Relaxed crystal structures

Na3NiH5 (P4/nmm), relaxed in r2SCAN:
{"group": "P4/nmm", "origin": 2, "cell": {"a": 5.203, "c": 7.24}, "sites": [["Na", "2a", 0.75, 0.25, 0], ["Na", "2b", 0.75, 0.25, 0.5], ["Na", "2c", 0.25, 0.25, 0.2283], ["Ni", "2c", 0.25, 0.25, 0.756], ["H", "2c", 0.25, 0.25, 0.5277], ["H", "8j", 0.0466, 0.0466, 0.788]]}

Li5Ni2H13 (P4/m), relaxed in r2SCAN:
{"group": "P4/m", "cell": {"a": 6.357, "c": 4.265}, "sites": [["H", "1a", 0, 0, 0], ["Li", "1b", 0, 0, 0.5], ["Li", "4j", 0.3127, 0.1282, 0], ["Ni", "2f", 0, 0.5, 0.5], ["H", "8l", 0.4226, 0.8509, 0.2576], ["H", "4k", 0.2971, 0.114, 0.5]]}

Li5Ni2H13 (P4/mmm), relaxed in r2SCAN:
{"group": "P4/mmm", "cell": {"a": 6.207, "c": 4.199}, "sites": [["H", "1a", 0, 0, 0], ["Li", "1b", 0, 0, 0.5], ["Li", "4j", 0.2365, 0.2365, 0], ["Ni", "2e", 0, 0.5, 0.5], ["H", "8s", 0.3251, 0, 0.2619], ["H", "4o", 0.2397, 0.5, 0.5]]}

Li5Ni2H13 (P3m1), relaxed in r2SCAN:
{"group": "P3m1", "cell": {"a": 4.443, "c": 9.029}, "sites": [["Ni", "1a", 0, 0, 0], ["Ni", "1b", "1/3", "2/3", 0.4098], ["Li", "1b", "1/3", "2/3", 0.0984], ["Li", "1a", 0, 0, 0.3059], ["Li", "1c", "2/3", "1/3", 0.5033], ["Li", "1c", "2/3", "1/3", 0.9042], ["Li", "1b", "1/3", "2/3", 0.6989], ["H", "1c", "2/3", "1/3", 0.7034], ["H", "3d", 0.8435, 0.1565, 0.0953], ["H", "3d", 0.1562, 0.8438, 0.9036], ["H", "3d", 0.1765, 0.8235, 0.505], ["H", "3d", 0.4895, 0.5105, 0.3143]]}

Li5Ni2H13 (Cm), relaxed in r2SCAN:
{"group": "Cm", "cell": {"a": 7.768, "b": 4.472, "c": 8.964, "beta": 91.03}, "sites": [["Ni", "2a", 0, 0, 0], ["Ni", "2a", 0.3413, 0, 0.4118], ["Li", "2a", 0.3357, 0, 0.0993], ["Li", "2a", 0.0061, 0, 0.3071], ["Li", "2a", 0.6783, 0, 0.5056], ["Li", "2a", 0.6736, 0, 0.9057], ["Li", "2a", 0.401, 0, 0.6997], ["H", "2a", 0.6444, 0, 0.705], ["H", "2a", 0.8476, 0, 0.098], ["H", "4b", 0.081, 0.2329, 0.0948], ["H", "2a", 0.152, 0, 0.9031], ["H", "4b", 0.9202, 0.234, 0.9033], ["H", "2a", 0.1947, 0, 0.5149], ["H", "4b", 0.4237, 0.2377, 0.5037], ["H", "2a", 0.4918, 0, 0.312], ["H", "4b", 0.2572, 0.2308, 0.3176]]}
